Relaxed structures: amorphous In71W16Mg13 oxide

A learned potential made each cell by melting and quenching, and DFT then relaxed it at 0 K.

A cell of the glass, with its volume free (In26Mg5O62W6), relaxed in r2SCAN+rVV10:
99
Lattice="10.9158 0 0 0 10.9158 0 0 0 10.9158" pbc="T T T"
O 2.002 4.523 0.016
O 3.214 7.157 0.029
In 8.577 0.565 0.138
Mg 5.507 3.461 0.09
O 6.142 7.663 0.354
W 0.106 9.169 0.359
Mg 0.704 2.972 0.635
W 8.772 3.802 0.632
W 3.084 5.596 0.923
In 5.307 10.892 0.979
O 9.81 2.041 1.12
O 9.515 9.841 1.202
O 2.212 0.98 1.38
O 7.005 2.963 1.433
O 4.181 4.184 1.498
O 1.144 8.966 1.871
O 7.303 0.457 2.132
W 6.257 7.351 2.071
O 2.106 6.048 2.322
O 7.576 6.224 2.314
O 9.171 4.191 2.393
O 4.983 1.642 2.532
In 3.107 2.531 2.548
O 4.63 6.594 2.458
O 4.433 9.841 2.525
O 1.139 3.288 2.561
O 6.835 8.822 2.878
In 2.471 10.409 2.895
W 6.671 2.194 3.118
In 10.196 2.341 3.162
In 8.836 10.08 3.155
O 10.629 0.3 3.464
Mg 9.14 6 3.5
In 0.99 7.627 3.758
O 9.748 8.174 3.83
O 6.217 3.773 3.88
O 8.28 1.941 4.032
O 0.044 5.814 4.033
Mg 5.805 10.054 4.152
O 3.394 3.759 4.33
In 4.197 5.683 4.313
O 2.695 1.099 4.408
In 1.4 4.385 4.461
O 1.743 9.437 4.653
O 5.987 1.148 4.78
O 7.742 10.033 4.897
O 2.458 6.567 5.01
O 0.033 2.695 5.102
O 5.919 6.397 5.058
In 0.623 0.574 5.316
O 8.662 5.501 5.325
In 4.236 2.059 5.594
O 4.813 9.13 5.555
In 6.881 4.633 5.749
In 9.204 8.618 5.804
In 7.898 0.847 6.07
In 9.94 4.184 6.21
In 3.173 10.011 6.376
O 9.857 10.654 6.435
O 5.078 3.758 6.481
O 8.122 2.934 6.597
O 1.094 4.635 6.613
In 5.781 7.68 6.672
In 1.813 6.702 7.025
O 1.559 0.241 7.138
O 7.749 8.147 7.075
O 4.223 0.785 7.229
O 10.726 7.941 7.23
O 3.988 6.091 7.482
O 2.53 8.559 7.763
O 7.206 0.168 7.892
O 6.587 5.337 7.889
In 0.207 9.922 8.068
W 4.643 4.541 8.222
O 9.746 4.563 8.268
O 3.175 3.558 8.389
In 7.837 3.66 8.56
O 5.662 8.062 8.717
In 1.075 4.032 8.782
In 5.519 0.878 8.884
O 5.863 3.029 8.939
O 1.131 6.103 8.899
In 10.028 6.62 8.91
In 7.627 9.221 8.913
In 3.752 8.375 9.412
O 8.334 7.39 9.643
Mg 6.619 6.451 9.677
O 9.741 10.021 9.679
O 1.069 2.192 9.772
O 4.848 5.184 9.989
O 4.073 10.313 9.98
O 8.396 2.44 10.141
O 1.327 9.902 10.11
In 2.617 0.906 10.198
O 6.799 10.594 10.42
O 7.568 4.854 10.648
O 4.592 1.7 10.749
O 10.29 4.411 10.844
O 10.762 7.512 10.873

A cell of the glass, with its volume free (In26Mg5O62W6), relaxed in r2SCAN+rVV10:
99
Lattice="10.9103 0 0 0 10.9103 0 0 0 10.9103" pbc="T T T"
O 8.178 4.854 0.121
O 7.836 7.523 0.205
In 2.251 2.434 0.326
O 6.211 9.872 0.348
Mg 0.985 5.455 0.535
O 4.386 7.227 0.673
O 5.53 4.113 0.792
W 9.002 6.312 0.772
O 4.007 1.208 0.974
O 8.879 1.118 1.053
O 2.578 4.348 1.151
In 10.795 10.62 1.181
O 0.577 1.716 1.275
O 1.522 9.336 1.251
O 10.417 4.775 1.727
O 9.228 9.386 1.794
In 7.515 10.567 1.809
In 9.776 2.859 1.855
O 1.453 6.614 2.232
O 7.723 3.413 2.341
O 6.466 6.142 2.302
O 3.903 9.616 2.366
W 6.256 4.382 2.483
In 5.197 7.882 2.451
O 9.105 6.708 2.568
W 4.235 0.453 2.715
O 6.061 0.94 2.707
In 2.934 5.228 2.937
In 1.795 8.492 3.134
O 2.771 1.295 3.266
O 4.594 3.855 3.288
O 6.707 8.958 3.335
Mg 10.818 5.99 3.414
O 0.17 10.672 3.407
In 8.974 8.529 3.655
O 3.772 7.014 3.756
O 8.475 0.035 4.017
O 9.636 2.418 4.039
O 6.685 4.57 4.448
O 10.908 7.9 4.353
O 4.633 0.188 4.587
W 10.17 0.675 4.599
Mg 6.609 0.429 4.658
O 1.841 5.09 4.661
O 2.296 9.426 4.931
O 9.99 5.09 5.004
O 0.825 1.588 5.246
Mg 6.347 8.44 5.186
In 2.694 0.561 5.432
In 5.169 3.457 5.372
In 8.344 3.722 5.455
O 8.197 7.916 5.527
O 6.868 2.122 5.65
In 0.675 3.656 5.568
In 3.103 6.597 5.774
O 3.56 2.355 6.052
O 10.07 10.471 6.056
In 0.708 8.85 6.201
O 6.562 10.096 6.22
O 4.898 7.695 6.321
In 9.419 6.425 6.522
O 4.279 5.045 6.581
O 9.893 3.087 6.8
O 7.773 5.248 6.961
O 1.641 7.186 7.025
O 1.718 10.627 7.237
In 8.352 9.34 7.254
In 5.989 6.102 7.43
O 1.433 3.738 7.527
In 6.54 1.445 7.634
O 10.064 8.121 7.58
In 5.007 9.392 7.572
In 3.498 3.37 7.835
O 5.793 3.403 7.922
O 8.155 0.257 8.142
O 4.762 0.47 8.136
O 10.383 5.402 8.267
O 6.745 8.167 8.254
O 0.262 1.599 8.616
W 10.641 3.619 8.557
Mg 0.628 7.091 8.803
W 1.056 10.872 8.944
O 8.971 3.102 9.27
O 1.261 9.021 9.25
O 5.649 5.814 9.484
O 4.265 9.092 9.545
O 3.586 3.297 9.826
In 6.72 3.83 9.829
In 8.762 1.09 9.884
O 2.387 0.563 9.961
O 6.653 1.702 9.967
O 10.358 10.585 9.994
O 0.652 3.771 10.126
O 2.173 6.401 10.053
In 4.967 0.345 10.235
In 6.006 7.957 10.232
In 3.9 5.259 10.613
O 10.451 6.719 10.709
In 2.651 8.337 10.736

A cell of the glass, with its volume free (In28Mg5O65W6), relaxed in r2SCAN+rVV10:
104
Lattice="11.0808 0 0 0 11.0808 0 0 0 11.0808" pbc="T T T"
O 2.142 8.531 0.14
O 9.919 3.135 0.323
In 5.506 3.665 0.342
O 10.809 10.329 0.307
O 5.785 1.61 0.43
O 0.223 6.317 0.449
O 7.654 3.801 0.905
Mg 0.491 4.228 0.932
O 2.069 0.336 1.244
In 6.794 0.05 1.32
O 8.825 8.578 1.332
O 8.821 0.754 1.54
In 1.603 7.203 1.7
Mg 4.75 8.015 1.688
In 9.608 6.635 1.754
O 6.385 6.912 1.905
O 0.72 2.423 2.194
O 4.927 4.334 2.214
O 5.781 9.504 2.232
In 8.908 2.813 2.315
O 1.705 5.07 2.311
In 10.09 10.024 2.32
O 10.087 4.694 2.47
W 1.861 1.072 2.804
O 3.317 7.42 2.778
O 0.192 8.162 2.922
Mg 7.418 8.499 2.942
O 3.355 2.032 2.994
O 6.089 0.809 3.201
In 5.33 2.646 3.415
In 3.414 5.397 3.413
In 6.737 5.603 3.541
O 8.476 6.843 3.559
O 0.345 11.063 3.563
O 7.271 3.571 3.658
O 2.794 10.522 3.678
In 0.402 3.981 3.896
O 8.751 9.751 3.942
In 4.868 10.351 3.947
O 9.701 2.362 4.196
In 1.425 9.137 4.521
O 5.008 5.617 4.667
O 1.34 2.198 4.81
O 6.478 9.078 4.802
O 2.024 4.981 5.045
In 9.844 6.803 5.117
In 10.783 0.993 5.448
O 4.584 2.855 5.388
In 8.326 3.392 5.499
O 10.138 4.763 5.473
O 7.294 0.681 5.619
W 7.828 10.047 5.627
O 0.125 8.108 5.807
O 7.437 5.399 5.858
O 2.847 8.222 5.906
O 4.469 10.888 5.919
In 2.639 3.17 6.095
O 9.59 10.566 6.349
O 1.166 10.651 6.258
O 8.481 7.753 6.422
In 5.442 4.621 6.486
In 5.349 1.417 6.753
In 2.421 6.384 6.763
O 9.627 2.34 6.936
O 6.789 2.947 6.967
In 3.036 10.018 7.054
O 7.372 9.759 7.336
O 3.529 4.646 7.367
O 5.706 6.577 7.403
In 10.527 4.191 7.512
W 7.477 6.678 7.515
In 11.005 9.407 7.5
O 0.526 5.957 7.561
O 1.242 3.043 7.723
In 8.142 1.218 7.993
O 3.452 1.676 8.071
O 8.318 5.284 8.304
O 4.488 8.996 8.405
O 6.15 0.567 8.522
O 1.826 9.607 8.767
Mg 6.318 9.611 8.901
O 2.531 7.038 8.991
O 7.352 7.748 9.066
O 10.274 8.258 9.069
O 9.429 0.125 9.21
W 2.203 2.755 9.31
O 8.08 2.762 9.448
In 0.322 6.535 9.508
O 10.222 4.603 9.551
W 3.375 8.454 9.79
In 4.671 0.941 9.92
O 1.246 1.414 10.023
O 6.498 4.92 10.097
O 1.595 4.159 10.213
O 3.831 2.888 10.275
W 8.499 4.26 10.314
In 9.083 9.338 10.372
O 3.682 10.321 10.441
O 7.079 9.895 10.686
Mg 1.613 10.465 10.674
O 4.698 7.624 10.81
In 10.13 1.171 10.865
In 6.716 6.879 10.908
O 8.661 6.099 11.01

A cell of the glass, with its volume free (In26Mg5O62W6), relaxed in r2SCAN+rVV10:
99
Lattice="10.936 0 0 0 10.936 0 0 0 10.936" pbc="T T T"
In 2.169 6.664 0.505
O 9.114 3.743 0.602
In 4.781 4.412 0.673
O 7.449 0.971 0.898
In 6.802 7.331 1.023
O 3.225 0.02 1.077
In 2.547 1.997 1.167
O 0.175 6.406 1.229
O 0.525 3.131 1.513
Mg 10.622 9.749 1.667
O 3.518 3.519 2.125
O 1.53 9.056 2.079
O 9.786 0.563 2.178
O 5.678 5.541 2.237
In 10.119 4.753 2.268
W 8.079 1.379 2.451
O 2.72 6.438 2.515
O 4.145 8.841 2.557
O 1.719 0.808 2.808
O 6.577 2.606 2.894
O 8.453 5.797 2.891
W 2.863 10.156 2.869
O 6.608 8.113 2.95
O 9.969 8.528 3.025
O 9.178 2.846 3.174
In 0.754 7.319 3.212
O 4.467 0.301 3.47
In 2.418 4.478 3.54
In 4.652 6.882 3.533
In 7.019 4.536 3.594
In 0.019 1.665 3.731
O 7.49 0.235 3.762
O 0.441 5.274 3.905
In 8.418 7.613 3.899
In 5.818 9.721 4.148
In 5.515 1.753 4.609
O 1.414 2.935 4.649
O 2.378 9.775 4.551
O 3.476 5.661 4.921
O 6.197 5.971 5.005
O 10.421 0.306 5.257
O 4.256 3.191 5.295
O 0.856 7.752 5.302
O 4.654 8.24 5.344
O 7.002 3.374 5.426
O 7.547 8.89 5.397
O 9.055 6.532 5.699
Mg 0.448 4.198 5.824
O 5.706 0.085 5.939
O 9.612 3.516 5.887
Mg 2.68 2.453 6.056
In 2.723 7.173 6.089
In 1.038 10.12 6.158
In 8.673 10.477 6.176
In 5.098 4.697 6.438
In 6.381 7.555 6.491
O 2.593 0.622 6.593
O 10.236 8.968 6.739
W 10.339 7.141 6.761
W 8.188 3.13 6.871
O 0.756 5.838 6.917
In 4.157 10.201 7.139
O 8.423 1.405 7.168
O 2.464 8.81 7.309
O 1.514 3.28 7.441
O 3.562 5.866 7.611
O 6.264 3.141 7.755
O 6.271 5.995 7.862
O 5.425 8.69 8.077
O 3.9 2.486 8.209
O 8.332 9.888 8.196
O 8.622 4.133 8.305
O 0.644 10.701 8.331
O 9.649 6.939 8.378
In 2.03 1.396 8.561
In 1.837 4.995 8.656
In 4.559 6.945 9.115
Mg 6.737 9.736 9.12
O 5.955 0.619 9.202
W 5.383 2.314 9.246
O 3.325 10.621 9.174
In 1.727 9.071 9.325
In 9.799 10.614 9.361
O 1.165 7.015 9.537
In 7.473 5.314 9.567
O 0.092 4.387 9.733
O 9.694 1.675 9.859
O 6.34 3.637 10.261
O 1.323 1.962 10.419
O 3.153 5.142 10.363
Mg 10.249 7.145 10.404
O 3.395 8.162 10.456
O 5.703 6.17 10.612
W 10.561 2.997 10.732
O 10.67 9.241 10.656
O 4.324 2.318 10.772
O 8.393 6.672 10.819
O 6.317 9.107 10.89
In 4.488 9.962 10.85

A cell of the glass, with its volume free (In26Mg4O61W6), relaxed in r2SCAN+rVV10:
97
Lattice="10.788 0 0 0 10.788 0 0 0 10.788" pbc="T T T"
O 9.94 2.693 0.083
O 4.65 0.701 0.281
In 3.577 4.68 0.257
O 2.553 6.732 0.406
O 7.696 7.558 0.373
O 7.247 1.759 0.476
O 5.163 8.483 0.458
O 8.863 10.259 0.498
O 0.224 8.084 0.686
O 2.177 2.161 0.804
O 2.714 9.602 0.846
W 0.818 6.371 1.034
In 5.918 6.625 1.062
O 1.484 4.51 1.154
Mg 8.875 4.455 1.226
In 8.965 1.347 1.605
In 0.847 9.702 1.829
In 4.562 10 1.792
In 8.251 8.811 1.947
O 7.043 5.035 1.955
O 9.902 5.99 1.968
O 4.543 5.304 2.145
In 0.867 2.728 2.299
O 6.623 10.121 2.289
O 0.062 0.688 2.611
O 9.558 3.188 2.592
O 5.964 2.52 2.692
O 1.416 6.432 2.969
W 5.905 4.183 3.186
O 9.945 8.859 3.193
O 4.211 0.426 3.433
O 6.996 7.796 3.472
O 2.138 9.299 3.507
O 8.292 1.048 3.738
In 6.287 0.499 3.984
O 1.927 3.272 3.972
In 10.296 6.596 3.961
In 2.704 5.321 4.267
O 4.438 4.124 4.38
O 7.129 4.296 4.523
In 9.991 10.72 4.523
In 3.585 2.019 4.577
In 8.9 2.995 4.597
O 3.481 7.257 4.851
O 10.138 4.749 5.093
W 2.326 8.605 5.111
W 7.161 8.198 5.206
O 10.386 1.771 5.442
O 8.763 7.068 5.417
O 5.499 1.67 5.487
O 0.871 7.488 5.519
O 6.097 9.684 5.539
O 8.609 9.483 5.8
O 0.746 9.951 5.803
O 6.111 7.024 5.976
In 0.841 3.276 6.057
O 3.3 9.746 6.16
O 2.11 4.906 6.272
O 2.559 1.95 6.374
O 8.287 3.314 6.685
In 8.79 5.363 6.679
In 10.157 8.48 6.816
In 6.23 2.933 6.862
In 1.788 0.18 7.371
O 4.978 4.363 7.639
In 5.008 10.278 7.585
In 5.036 6.451 7.794
O 10.207 6.631 7.797
Mg 3.423 2.99 8.025
O 10.772 3.847 8.055
In 1.381 5.76 8.071
O 7.36 5.964 8.107
O 4.825 1.534 8.224
O 2.976 7.097 8.179
O 5.44 8.407 8.444
O 0.338 9.547 8.382
O 9.334 0.854 8.726
O 1.851 1.709 8.81
O 7.004 2.701 8.828
O 3.174 10.05 8.81
In 9.021 3.026 8.933
O 8.759 8.759 9.081
O 2.528 4.354 9.239
O 6.512 10.757 9.261
Mg 6.373 4.533 9.402
In 8.877 6.588 9.576
W 9.859 10.221 9.614
In 3.493 8.221 9.895
Mg 6.757 8.9 9.853
In 0.989 3.203 10.046
W 5.932 1.57 10.063
O 5.11 5.916 10.061
O 8.233 4.688 10.198
O 0.056 5.776 10.235
In 2.614 0.552 10.4
O 5.004 3.209 10.367
O 0.468 10.757 10.662

A cell of the glass, with its volume free (In26Mg5O62W6), relaxed in r2SCAN+rVV10:
99
Lattice="10.8586 0 0 0 10.8586 0 0 0 10.8586" pbc="T T T"
O 5.467 5.931 0.019
O 9.937 6.809 0.182
O 2.958 6.904 0.379
W 3.933 4.943 0.59
In 1.042 3.088 0.695
O 4.564 3.289 0.664
O 7.562 7.777 0.651
O 0.736 8.586 0.73
O 8.247 4.969 0.763
O 9.339 9.927 0.916
O 5.264 8.927 1.087
Mg 5.898 1.825 1.186
O 2.156 4.755 1.502
In 1.514 10.226 1.477
O 7.165 0.074 1.578
In 8.571 2.943 1.588
W 8.594 6.595 1.583
In 1.046 6.776 1.632
Mg 5.654 7.109 1.844
O 1.716 1.361 2.019
O 10.493 3.563 2.139
O 4.54 5.505 2.333
O 4.577 0.956 2.429
W 8.857 10.301 2.593
O 6.806 2.984 2.706
O 10.043 6.527 2.671
O 9.294 1.273 2.822
O 7.186 6.158 2.821
In 5.702 10.096 2.865
O 8.277 8.549 3.054
O 2.331 7.037 3.212
O 2.713 10.083 3.21
O 10.555 9.943 3.34
W 3.076 1.259 3.493
O 3.184 3.034 3.527
O 5.4 8.187 3.613
In 2.943 5.116 3.726
In 10.707 2.566 3.941
In 6.287 4.452 4.034
O 7.413 10.668 4.086
In 3.319 8.445 4.339
In 7.208 7.558 4.632
O 1.351 1.386 4.653
O 0.897 4.927 4.722
O 3.86 0.728 5.056
O 4.506 5.073 5.089
O 9.191 2.845 5.263
In 10.776 9.619 5.346
O 7.436 5.656 5.43
In 7.732 1.316 5.482
O 10.346 7.542 5.587
O 2.059 7.288 5.757
O 6.561 3.104 5.865
W 0.634 6.156 6.02
O 4.344 8.497 6.081
O 9.387 10.838 6.333
O 7.091 8.398 6.497
O 1.506 10.023 6.5
In 2.284 1.13 6.552
In 8.346 4.198 6.64
In 4.868 4.005 6.911
O 3.025 3.002 6.994
Mg 3.605 6.92 6.984
O 6.634 0.35 7.121
O 10.188 5.28 7.083
In 5.003 9.941 7.263
O 1.884 5.564 7.411
In 8.285 9.668 7.599
O 0.452 1.904 7.847
O 5.074 5.933 7.754
O 3.42 0.177 8.082
O 8.634 2.345 8.062
In 6.698 7.088 8.11
In 1.784 3.615 8.518
O 7.885 5.291 8.535
In 1.698 9.552 8.533
O 3.116 7.996 8.593
O 5.639 3.278 8.698
O 0.372 7.743 8.773
W 9.949 1.287 8.892
In 6.694 1.554 8.925
O 8.526 8.064 8.924
O 5.781 8.869 9.041
In 9.761 6.124 9.057
O 10.696 10.433 9.13
O 8.271 0.111 9.325
In 1.882 6.466 9.439
O 3.235 4.799 9.735
O 0.485 4.768 9.781
Mg 3.571 0.968 9.918
O 2.153 2.263 10.074
In 6.727 4.429 10.073
O 5.456 0.592 10.33
Mg 10.105 8.732 10.269
In 4.018 8.569 10.389
O 10.16 2.062 10.464
O 2.647 10.174 10.504
In 6.899 9.757 10.689
O 7.329 2.576 10.815
